Relaxed surfaces of Mg3In2Se6 (R-3m)

Miller indices refer to the conventional cell with roughly a = 4.0 Å, c = 58.9 Å. A slab's termination, or an adsorbate's site, needn't be the most stable one. Unless it was free, the lattice is the bulk crystal's, which may come from another functional.

A (0001) slab (2 In, 3 Mg and 6 Se atoms), relaxed in r2SCAN+rVV10:
11
Lattice="3.9887 0 0 -1.9944 3.4543 0 0 0 30.7786" pbc="T T F"
Se 0 0 7.17
In 0 2.303 8.429
Se 0 2.303 10.922
Mg 0 0 12.265
Se 1.994 1.151 13.845
Mg 0 2.303 15.389
Se 0 0 16.934
Mg 1.994 1.151 18.514
Se 0 2.303 19.856
In 0 2.303 22.35
Se 1.994 1.151 23.609
